Relaxed structures: Fd-3m MgAl2O4(100) on Pnnm FeAs2(101)

1 cell of MgAl2O4(100) on 1 of FeAs2(101), with [01-1] along [010]; the film is strained by +4.8% and +4.4% in the plane and −5.3% along its normal. The learned potential PET-MAD placed the film on the substrate, for up to three pairs of terminations. DFT then relaxed up to 6 Å on each side of the interface, with the rest of the substrate held and the rest of the film rigid, and the same atoms of each slab alone.

The interface (18 Al, 36 As, 18 Fe, 9 Mg and 36 O atoms), relaxed in r2SCAN+rVV10:
117
Lattice="5.9521 0 0 0 5.9724 0 0 0 53.76" pbc="T T F"
As 0.867 1.219 6.909
As 2.109 4.206 6.903
Fe 2.918 2.101 7.334
Fe 0.061 5.087 7.331
As 5.118 2.955 7.48
As 3.812 5.944 7.48
As 2.159 2.828 9.347
As 0.819 5.809 9.347
Fe 2.988 0.652 9.78
Fe 5.941 3.637 9.782
As 5.124 1.507 10.184
As 3.806 4.496 10.185
As 2.158 1.445 11.822
As 0.818 4.431 11.822
Fe 0 2.266 12.27
Fe 2.976 5.252 12.27
As 5.134 0.1 12.719
As 3.794 3.087 12.719
As 2.158 0.072 14.335
As 0.818 3.058 14.335
Fe 0 0.893 14.783
Fe 2.976 3.879 14.783
As 3.794 1.714 15.232
As 5.134 4.7 15.232
As 0.818 1.685 16.848
As 2.158 4.671 16.848
Fe 2.976 2.506 17.296
Fe 0 5.492 17.296
As 3.794 0.341 17.745
As 5.134 3.327 17.745
As 0.818 0.312 19.361
As 2.158 3.298 19.361
Fe 2.976 1.133 19.809
Fe 0 4.119 19.809
As 5.134 1.954 20.258
As 3.794 4.94 20.258
As 2.158 1.925 21.874
As 0.818 4.911 21.874
Fe 0 2.746 22.322
Fe 2.976 5.732 22.322
As 5.134 0.581 22.771
As 3.794 3.567 22.771
As 2.154 0.561 24.371
As 0.817 3.519 24.409
Fe 0.003 1.376 24.826
Fe 2.982 4.343 24.835
As 3.806 2.194 25.268
As 5.145 5.165 25.301
As 2.143 5.176 26.821
As 0.801 2.13 26.97
Fe 5.887 0.035 27.307
Fe 2.954 2.998 27.383
As 3.784 0.869 27.659
As 5.201 3.739 27.903
O 2.401 3.698 29.136
O 0.22 0.219 29.333
Al 0.996 4.636 29.477
Mg 3.945 3.407 30.256
Al 5.833 0.528 31.118
O 4.273 1.697 31.231
O 1.367 5.015 31.222
O 4.218 5.115 31.249
O 1.402 1.58 31.342
Al 2.77 0.396 31.417
Mg 1.359 3.3 32.233
O 5.585 0.402 33.053
Al 4.355 4.884 33.136
O 3.073 0.389 33.201
Al 4.344 1.896 33.153
O 3.07 3.378 33.187
O 5.607 3.386 33.181
Mg 1.318 0.405 34.093
O 4.346 2.105 35.016
O 4.337 4.671 35.015
O 1.369 2.105 35.098
Al 2.853 3.388 35.056
Al 5.829 3.388 35.057
O 1.361 4.671 35.098
Mg 4.341 0.402 36.007
O 0.085 3.385 36.926
O 2.645 3.393 36.926
O 0.085 0.398 37.004
O 2.644 0.406 37.005
Al 1.365 1.895 36.965
Al 1.364 4.88 36.966
Mg 4.34 3.388 37.925
O 1.361 1.685 38.832
O 1.37 5.092 38.834
Al 2.853 0.402 38.875
Al 5.829 0.402 38.874
O 4.337 1.685 38.916
O 4.345 5.091 38.916
Mg 1.365 3.388 39.825
O 3.061 0.398 40.744
O 5.621 0.407 40.743
Al 4.34 1.894 40.784
O 3.061 3.384 40.822
O 5.62 3.392 40.822
Al 4.341 4.881 40.783
Mg 1.361 0.46 41.731
O 1.456 4.69 42.637
O 4.327 4.671 42.636
O 4.338 2.099 42.668
Al 2.884 3.367 42.722
Al 5.837 3.41 42.674
O 1.364 2.136 42.786
Mg 4.181 0.382 43.645
Al 1.43 4.959 44.426
O 0.139 3.554 44.477
O 0.013 0.261 44.584
O 2.481 0.48 44.727
Al 1.291 1.99 44.726
O 2.67 3.445 44.697
Mg 4.697 3.477 45.863
Al 5.522 0.404 46.308
O 0.122 2.008 46.417
O 4.807 5.028 46.932

The strained slab of Fd-3m MgAl2O4(100) alone (18 Al, 9 Mg and 36 O atoms), relaxed in r2SCAN+rVV10:
63
Lattice="5.9521 0 0 0 5.9724 0 0 0 32" pbc="T T F"
O 2.695 3.908 6.955
O 5.717 5.198 7.509
Al 1.358 4.618 7.605
Mg 4.254 3.802 8.001
Al 5.725 0.314 9.218
O 1.292 1.481 9.208
O 4.277 1.664 9.261
O 1.5 4.982 9.342
Al 2.777 0.43 9.524
O 4.177 5.102 9.463
Mg 1.387 3.193 10.274
O 5.59 0.362 11.156
Al 4.361 1.889 11.222
O 3.041 0.445 11.307
O 3.059 3.339 11.305
O 5.629 3.349 11.273
Al 4.322 4.845 11.265
Mg 1.306 0.362 12.224
O 4.347 2.069 13.121
O 4.338 4.634 13.12
O 1.371 2.068 13.203
Al 2.854 3.352 13.161
Al 5.83 3.352 13.162
O 1.362 4.634 13.203
Mg 4.342 0.365 14.112
O 0.086 3.348 15.032
O 2.646 3.356 15.031
O 0.086 0.362 15.11
O 2.645 0.369 15.11
Al 1.366 1.858 15.071
Al 1.365 4.844 15.071
Mg 4.341 3.351 16.03
O 1.362 1.648 16.938
O 1.371 5.055 16.939
Al 2.854 0.365 16.98
Al 5.83 0.365 16.979
O 4.338 1.648 17.021
O 4.346 5.055 17.021
Mg 1.366 3.351 17.93
O 3.062 0.362 18.849
O 5.622 0.37 18.849
Al 4.341 1.857 18.889
O 3.062 3.348 18.927
O 5.621 3.355 18.928
Al 4.342 4.844 18.888
Mg 1.362 0.423 19.836
O 4.329 4.635 20.741
O 1.457 4.654 20.742
O 4.339 2.062 20.773
Al 2.885 3.33 20.827
Al 5.838 3.373 20.779
O 1.365 2.1 20.892
Mg 4.182 0.345 21.75
Al 1.431 4.922 22.531
O 0.141 3.517 22.582
O 0.014 0.224 22.69
O 2.482 0.443 22.832
Al 1.292 1.953 22.831
O 2.671 3.409 22.802
Mg 4.698 3.44 23.968
Al 5.523 0.368 24.413
O 0.124 1.971 24.522
O 4.809 4.991 25.038
